Relaxed structures from a DFT study of interstitial Ta at the Lomer edge dislocation in Si (Fd-3m)

They can include metastable forms and reference structures, such as a clean host or a free molecule. Learned potentials proposed many of the starting structures, and made any amorphous part.

The defect in the dipole's cell (Si560Ta, net moment 1 μB), relaxed in r2SCAN:
561
Lattice="19.118 -19.3038 -1.9265 19.1181 19.3038 1.9234 0 0 15.3992" pbc="T T T"
Si 29.477 -4.628 -0.055
Si 19.202 -17.247 -0.002
Si 21.218 -15.863 -0.003
Si 17.392 -15.84 -0.002
Si 15.892 -11.684 -0.001
Si 19.63 -11.736 -0.002
Si 23.469 -11.729 -0.003
Si 12.124 -11.563 -0.001
Si 25.451 -10.366 -0.001
Si 14.047 -10.298 -0.001
Si 17.781 -10.32 -0.001
Si 21.552 -10.34 -0.002
Si 8.275 -6.476 -0.001
Si 12.113 -6.475 -0.002
Si 15.822 -6.312 -0.002
Si 19.524 -6.192 -0.003
Si 23.403 -6.149 0.017
Si 27.435 -6.081 -0.011
Si 31.353 -6.106 -0.021
Si 10.194 -5.24 -0.001
Si 6.495 -5.025 -0.001
Si 13.894 -5.025 -0.002
Si 17.568 -4.813 -0.001
Si 21.386 -4.799 -0.001
Si 33.373 -4.754 -0.01
Si 25.234 -4.64 0.042
Si 8.999 -1.245 -0.002
Si 11.379 -1.245 -0.001
Si 5.414 -0.765 -0.001
Si 14.96 -0.762 -0.004
Si 1.547 -0.708 -0.001
Si 18.822 -0.701 -0.006
Si 35.914 -0.668 -0.004
Si 22.661 -0.623 -0.029
Si 26.579 -0.55 0.004
Si 31.981 -0.535 -0.016
Si 18.856 -18.592 1.924
Si 17.581 -14.484 1.923
Si 21.396 -14.493 1.923
Si 19.533 -13.104 1.923
Si 23.397 -13.131 1.922
Si 15.823 -12.998 1.923
Si 10.195 -9.016 1.924
Si 14.049 -9.013 1.924
Si 17.783 -8.983 1.923
Si 21.554 -8.949 1.922
Si 25.451 -8.933 1.923
Si 29.36 -8.949 1.923
Si 8.265 -7.75 1.924
Si 12.126 -7.75 1.924
Si 15.892 -7.624 1.924
Si 19.626 -7.558 1.923
Si 23.476 -7.566 1.923
Si 27.424 -7.557 1.922
Ta 27.389 -4.49 1.922
Si 10.185 -3.995 1.924
Si 6.584 -3.724 1.924
Si 13.787 -3.726 1.924
Si 17.344 -3.46 1.923
Si 21.118 -3.44 1.923
Si 33.521 -3.363 1.922
Si 29.657 -3.326 1.922
Si 24.867 -3.238 1.923
Si 8.501 -2.477 1.924
Si 11.87 -2.479 1.924
Si 4.992 -2.098 1.925
Si 15.37 -2.094 1.923
Si 19.134 -2.043 1.923
Si 35.602 -2.025 1.922
Si 22.853 -1.937 1.924
Si 26.773 -1.902 1.923
Si 31.672 -1.884 1.922
Si 7.939 1.897 1.924
Si 12.441 1.897 1.924
Si 3.94 2.024 1.924
Si 16.438 2.026 1.923
Si 20.287 2.069 1.923
Si 24.082 2.107 1.923
Si 34.524 2.102 1.922
Si 27.613 2.469 1.922
Si 30.991 2.464 1.923
Si 10.19 3.114 1.923
Si 6.045 3.346 1.924
Si 14.335 3.345 1.923
Si 18.276 3.445 1.923
Si 22.103 3.468 1.924
Si 25.692 3.717 1.923
Si 32.914 3.712 1.922
Si 29.304 3.982 1.923
Si 8.261 7.487 1.925
Si 12.14 7.476 1.92
Si 16.044 7.564 1.922
Si 19.881 7.562 1.923
Si 23.615 7.619 1.923
Si 27.38 7.741 1.923
Si 10.207 8.92 1.92
Si 14.07 8.923 1.919
Si 17.96 8.954 1.923
Si 21.727 8.982 1.923
Si 25.458 9.006 1.923
Si 29.312 9.007 1.922
Si 23.688 12.99 1.922
Si 16.14 13.126 1.921
Si 19.991 13.104 1.922
Si 18.133 14.495 1.922
Si 21.939 14.486 1.923
Si 19.202 -17.247 3.849
Si 21.219 -15.863 3.848
Si 17.394 -15.838 3.849
Si 15.892 -11.684 3.848
Si 19.63 -11.736 3.848
Si 23.469 -11.729 3.848
Si 12.125 -11.563 3.848
Si 25.451 -10.366 3.846
Si 14.047 -10.298 3.848
Si 17.781 -10.32 3.848
Si 21.552 -10.34 3.847
Si 8.276 -6.476 3.85
Si 12.113 -6.476 3.849
Si 15.821 -6.313 3.85
Si 19.524 -6.192 3.849
Si 23.403 -6.148 3.829
Si 10.194 -5.24 3.849
Si 6.495 -5.025 3.85
Si 13.894 -5.025 3.849
Si 17.568 -4.813 3.848
Si 21.385 -4.799 3.848
Si 25.235 -4.642 3.803
Si 8.999 -1.245 3.849
Si 11.379 -1.245 3.85
Si 5.414 -0.764 3.85
Si 35.914 -0.668 3.848
Si 26.579 -0.55 3.841
Si 7.546 0.547 3.85
Si 12.83 0.548 3.85
Si 3.608 0.67 3.85
Si 34.11 0.77 3.85
Si 28.092 1.21 3.834
Si 30.484 1.224 3.842
Si 10.193 4.574 3.849
Si 6.171 4.745 3.849
Si 14.216 4.741 3.85
Si 18.106 4.811 3.85
Si 25.606 5.018 3.848
Si 33.013 5.016 3.846
Si 29.309 5.23 3.846
Si 8.233 6.039 3.849
Si 12.156 6.034 3.849
Si 16.109 6.167 3.849
Si 19.972 6.198 3.849
Si 23.679 6.307 3.848
Si 27.389 6.466 3.847
Si 31.229 6.465 3.847
Si 14.088 10.348 3.849
Si 17.969 10.342 3.849
Si 21.731 10.316 3.848
Si 25.461 10.289 3.848
Si 16.057 11.729 3.849
Si 19.89 11.739 3.848
Si 23.619 11.679 3.848
Si 12.173 11.789 3.849
Si 22.128 15.842 3.848
Si 18.318 15.862 3.849
Si 20.324 17.251 3.848
Si 27.434 -6.08 3.856
Si 31.354 -6.106 3.866
Si 33.373 -4.754 3.854
Si 29.477 -4.628 3.9
Si 14.96 -0.761 3.851
Si 1.547 -0.708 3.85
Si 18.822 -0.701 3.853
Si 22.66 -0.622 3.876
Si 31.981 -0.535 3.86
Si 16.765 0.675 3.85
Si 20.614 0.739 3.86
Si 24.488 0.788 3.861
Si 21.92 4.821 3.85
Si 18.855 -18.591 5.774
Si 17.583 -14.482 5.773
Si 21.397 -14.492 5.773
Si 19.534 -13.102 5.773
Si 23.397 -13.13 5.773
Si 15.822 -12.998 5.772
Si 10.194 -9.018 5.774
Si 14.047 -9.015 5.774
Si 17.779 -8.986 5.774
Si 21.552 -8.942 5.768
Si 25.438 -8.925 5.765
Si 29.323 -8.919 5.767
Si 8.264 -7.751 5.775
Si 12.124 -7.751 5.774
Si 15.889 -7.626 5.775
Si 19.62 -7.56 5.773
Si 23.468 -7.548 5.763
Si 27.369 -7.473 5.805
Si 10.192 -3.994 5.774
Si 6.584 -3.724 5.775
Si 13.801 -3.723 5.774
Si 17.381 -3.457 5.774
Si 21.207 -3.428 5.773
Si 25.151 -3.306 5.763
Si 33.478 -3.345 5.773
Si 29.344 -3.09 5.761
Si 8.504 -2.478 5.775
Si 11.88 -2.478 5.774
Si 4.99 -2.098 5.775
Si 15.393 -2.096 5.774
Si 19.187 -2.047 5.773
Si 23.036 -1.999 5.779
Si 35.58 -2.02 5.772
Si 27.056 -1.886 5.757
Si 31.591 -1.888 5.781
Si 7.939 1.897 5.774
Si 12.441 1.898 5.776
Si 3.941 2.024 5.775
Si 16.438 2.026 5.777
Si 20.282 2.074 5.784
Si 24.077 2.112 5.782
Si 34.528 2.103 5.774
Si 27.613 2.458 5.76
Si 30.992 2.464 5.764
Si 10.19 3.114 5.775
Si 6.045 3.347 5.774
Si 14.335 3.345 5.776
Si 18.274 3.448 5.779
Si 22.098 3.472 5.781
Si 25.695 3.714 5.772
Si 32.916 3.712 5.768
Si 29.301 3.977 5.766
Si 8.261 7.487 5.774
Si 12.14 7.476 5.779
Si 16.044 7.564 5.776
Si 19.881 7.563 5.775
Si 23.615 7.62 5.773
Si 27.381 7.741 5.772
Si 10.207 8.92 5.778
Si 14.07 8.923 5.779
Si 17.96 8.955 5.775
Si 21.727 8.982 5.774
Si 25.459 9.006 5.773
Si 29.312 9.007 5.772
Si 23.688 12.99 5.773
Si 16.14 13.127 5.777
Si 19.992 13.105 5.775
Si 18.133 14.495 5.775
Si 21.939 14.486 5.774
Si 19.203 -17.247 7.698
Si 21.219 -15.863 7.698
Si 17.396 -15.837 7.698
Si 15.89 -11.686 7.699
Si 19.631 -11.733 7.697
Si 23.47 -11.723 7.696
Si 12.122 -11.568 7.699
Si 25.451 -10.357 7.699
Si 14.045 -10.301 7.699
Si 17.779 -10.322 7.699
Si 21.553 -10.334 7.695
Si 8.274 -6.476 7.699
Si 12.113 -6.475 7.699
Si 15.823 -6.312 7.699
Si 19.526 -6.191 7.697
Si 23.394 -6.154 7.694
Si 27.349 -5.994 7.705
Si 31.285 -6.033 7.695
Si 10.194 -5.24 7.699
Si 6.493 -5.025 7.699
Si 13.895 -5.025 7.699
Si 17.572 -4.815 7.698
Si 21.388 -4.799 7.697
Si 25.276 -4.715 7.688
Si 33.348 -4.74 7.698
Si 29.327 -4.554 7.691
Si 9.002 -1.244 7.699
Si 11.383 -1.246 7.699
Si 5.414 -0.765 7.7
Si 14.97 -0.763 7.699
Si 1.546 -0.708 7.7
Si 18.84 -0.705 7.699
Si 22.705 -0.652 7.701
Si 35.911 -0.666 7.697
Si 26.659 -0.545 7.691
Si 31.976 -0.536 7.701
Si 7.547 0.546 7.699
Si 12.836 0.546 7.699
Si 3.608 0.67 7.7
Si 16.776 0.671 7.699
Si 20.644 0.722 7.7
Si 24.52 0.771 7.698
Si 34.107 0.771 7.699
Si 28.117 1.241 7.695
Si 30.501 1.24 7.696
Si 10.192 4.575 7.7
Si 6.171 4.746 7.699
Si 14.216 4.74 7.703
Si 18.105 4.814 7.703
Si 21.92 4.824 7.704
Si 25.608 5.018 7.696
Si 33.013 5.016 7.694
Si 29.308 5.225 7.692
Si 8.232 6.041 7.699
Si 12.157 6.034 7.703
Si 16.108 6.168 7.703
Si 19.971 6.2 7.702
Si 23.681 6.307 7.698
Si 27.391 6.466 7.696
Si 31.228 6.463 7.694
Si 14.082 10.346 7.712
Si 17.965 10.344 7.701
Si 21.73 10.317 7.699
Si 25.46 10.289 7.698
Si 16.051 11.728 7.703
Si 19.888 11.739 7.7
Si 23.618 11.678 7.698
Si 12.167 11.79 7.718
Si 22.123 15.843 7.699
Si 18.302 15.867 7.699
Si 20.316 17.252 7.699
Si 18.855 -18.591 9.623
Si 17.584 -14.481 9.623
Si 21.398 -14.49 9.622
Si 19.535 -13.1 9.622
Si 23.398 -13.126 9.622
Si 15.822 -12.998 9.625
Si 10.194 -9.017 9.624
Si 14.047 -9.015 9.623
Si 17.78 -8.984 9.623
Si 21.551 -8.946 9.622
Si 25.449 -8.916 9.622
Si 29.314 -8.912 9.622
Si 8.264 -7.751 9.624
Si 12.124 -7.75 9.623
Si 15.89 -7.625 9.623
Si 19.623 -7.559 9.623
Si 23.467 -7.555 9.622
Si 27.378 -7.463 9.622
Si 10.193 -3.994 9.624
Si 6.584 -3.723 9.624
Si 13.803 -3.724 9.623
Si 17.384 -3.458 9.623
Si 21.21 -3.43 9.622
Si 25.152 -3.324 9.622
Si 33.471 -3.341 9.622
Si 29.321 -3.097 9.622
Si 8.505 -2.478 9.623
Si 11.881 -2.479 9.624
Si 4.989 -2.099 9.624
Si 15.396 -2.097 9.623
Si 19.191 -2.05 9.623
Si 23.044 -2.006 9.623
Si 35.577 -2.02 9.622
Si 27.053 -1.887 9.622
Si 31.579 -1.889 9.622
Si 7.939 1.897 9.624
Si 12.444 1.896 9.624
Si 3.941 2.025 9.624
Si 16.444 2.024 9.625
Si 20.297 2.063 9.622
Si 24.098 2.101 9.623
Si 34.529 2.105 9.622
Si 27.62 2.473 9.622
Si 30.999 2.473 9.622
Si 10.191 3.113 9.624
Si 6.045 3.347 9.624
Si 14.339 3.343 9.626
Si 18.284 3.44 9.623
Si 22.111 3.463 9.623
Si 25.699 3.719 9.622
Si 32.922 3.718 9.622
Si 29.31 3.987 9.622
Si 8.257 7.492 9.623
Si 12.13 7.489 9.623
Si 16.042 7.565 9.63
Si 19.878 7.566 9.624
Si 23.616 7.619 9.623
Si 27.382 7.739 9.623
Si 10.191 8.937 9.624
Si 14.068 8.924 9.633
Si 17.957 8.957 9.626
Si 21.728 8.981 9.624
Si 25.46 9.005 9.623
Si 29.312 9.005 9.622
Si 23.684 12.991 9.623
Si 16.119 13.135 9.625
Si 19.982 13.107 9.624
Si 18.12 14.497 9.624
Si 21.933 14.486 9.623
Si 19.202 -17.247 11.547
Si 21.219 -15.863 11.547
Si 17.395 -15.838 11.546
Si 15.891 -11.684 11.549
Si 19.631 -11.734 11.549
Si 23.47 -11.723 11.548
Si 12.124 -11.563 11.549
Si 25.451 -10.357 11.546
Si 14.047 -10.298 11.548
Si 17.78 -10.321 11.548
Si 21.553 -10.334 11.55
Si 8.274 -6.476 11.549
Si 12.113 -6.475 11.548
Si 15.823 -6.312 11.548
Si 19.526 -6.191 11.547
Si 23.394 -6.154 11.55
Si 27.349 -5.994 11.539
Si 31.285 -6.033 11.55
Si 10.194 -5.24 11.548
Si 6.493 -5.025 11.548
Si 13.895 -5.025 11.548
Si 17.572 -4.815 11.547
Si 21.388 -4.799 11.549
Si 33.348 -4.74 11.546
Si 9.002 -1.245 11.548
Si 11.383 -1.246 11.549
Si 5.413 -0.765 11.549
Si 14.97 -0.764 11.547
Si 1.546 -0.708 11.549
Si 18.841 -0.706 11.547
Si 22.704 -0.652 11.544
Si 35.911 -0.665 11.546
Si 31.976 -0.537 11.543
Si 7.547 0.546 11.549
Si 12.836 0.546 11.548
Si 3.608 0.67 11.549
Si 16.777 0.67 11.547
Si 20.644 0.722 11.545
Si 24.521 0.771 11.548
Si 34.106 0.771 11.544
Si 28.117 1.241 11.548
Si 30.501 1.24 11.548
Si 10.191 4.577 11.548
Si 6.17 4.747 11.548
Si 14.213 4.744 11.548
Si 18.108 4.809 11.545
Si 21.92 4.823 11.543
Si 25.608 5.017 11.549
Si 33.013 5.015 11.55
Si 8.231 6.043 11.548
Si 12.15 6.041 11.548
Si 16.112 6.161 11.547
Si 19.971 6.199 11.546
Si 23.681 6.306 11.548
Si 27.391 6.465 11.549
Si 31.228 6.462 11.549
Si 17.96 10.347 11.549
Si 21.728 10.318 11.548
Si 25.459 10.29 11.547
Si 14.063 10.37 11.549
Si 16.044 11.733 11.549
Si 19.884 11.74 11.548
Si 23.617 11.678 11.547
Si 12.138 11.827 11.549
Si 22.122 15.843 11.548
Si 18.298 15.868 11.548
Si 20.314 17.251 11.548
Si 25.276 -4.715 11.556
Si 29.327 -4.554 11.554
Si 26.659 -0.546 11.554
Si 29.308 5.225 11.552
Si 27.369 -7.473 13.439
Si 18.856 -18.592 13.472
Si 17.582 -14.484 13.472
Si 21.397 -14.492 13.471
Si 19.533 -13.103 13.472
Si 23.397 -13.13 13.471
Si 15.823 -12.997 13.474
Si 10.194 -9.017 13.473
Si 14.047 -9.014 13.473
Si 17.78 -8.985 13.473
Si 21.552 -8.942 13.476
Si 25.438 -8.925 13.479
Si 29.323 -8.92 13.478
Si 8.264 -7.751 13.473
Si 12.124 -7.75 13.473
Si 15.889 -7.625 13.472
Si 19.621 -7.559 13.472
Si 23.468 -7.548 13.482
Si 10.192 -3.994 13.473
Si 6.584 -3.724 13.473
Si 13.801 -3.723 13.473
Si 17.381 -3.457 13.472
Si 21.207 -3.428 13.473
Si 25.15 -3.305 13.481
Si 33.478 -3.345 13.471
Si 29.343 -3.09 13.483
Si 8.504 -2.478 13.472
Si 11.88 -2.479 13.474
Si 4.99 -2.098 13.474
Si 15.393 -2.096 13.472
Si 19.187 -2.048 13.473
Si 23.036 -1.999 13.466
Si 35.58 -2.02 13.47
Si 27.056 -1.886 13.488
Si 31.59 -1.888 13.463
Si 7.938 1.898 13.473
Si 12.44 1.897 13.472
Si 3.941 2.025 13.473
Si 16.438 2.026 13.469
Si 20.283 2.072 13.463
Si 24.077 2.112 13.463
Si 34.528 2.104 13.469
Si 27.613 2.457 13.484
Si 30.993 2.464 13.481
Si 10.19 3.114 13.472
Si 6.045 3.347 13.473
Si 14.335 3.344 13.47
Si 18.276 3.445 13.469
Si 22.099 3.472 13.466
Si 25.696 3.714 13.473
Si 32.916 3.712 13.476
Si 29.301 3.977 13.479
Si 8.257 7.491 13.474
Si 12.131 7.488 13.474
Si 16.044 7.562 13.467
Si 19.88 7.563 13.471
Si 23.615 7.619 13.472
Si 27.381 7.741 13.473
Si 10.192 8.937 13.473
Si 14.069 8.923 13.464
Si 17.959 8.954 13.471
Si 21.727 8.981 13.472
Si 25.458 9.005 13.472
Si 29.312 9.006 13.472
Si 23.684 12.991 13.472
Si 16.119 13.135 13.473
Si 19.982 13.107 13.473
Si 18.12 14.496 13.473
Si 21.933 14.486 13.473
Si 7.546 0.547 15.398
Si 12.83 0.548 15.397
Si 3.608 0.67 15.398
Si 16.765 0.675 15.395
Si 20.615 0.738 15.386
Si 24.488 0.788 15.384
Si 34.11 0.77 15.393
Si 28.092 1.209 15.41
Si 30.484 1.224 15.403
Si 10.192 4.575 15.397
Si 6.17 4.745 15.398
Si 14.216 4.74 15.395
Si 18.106 4.811 15.396
Si 21.921 4.82 15.396
Si 25.606 5.018 15.397
Si 33.013 5.016 15.398
Si 29.309 5.23 15.398
Si 8.232 6.041 15.398
Si 12.157 6.034 15.394
Si 16.109 6.166 15.395
Si 19.972 6.198 15.397
Si 23.679 6.307 15.397
Si 27.389 6.466 15.398
Si 31.23 6.465 15.397
Si 14.082 10.346 15.385
Si 17.966 10.343 15.396
Si 21.73 10.316 15.397
Si 25.459 10.289 15.397
Si 16.051 11.727 15.394
Si 19.888 11.738 15.397
Si 23.618 11.678 15.397
Si 12.168 11.789 15.379
Si 22.123 15.843 15.397
Si 18.302 15.867 15.397
Si 20.316 17.252 15.397
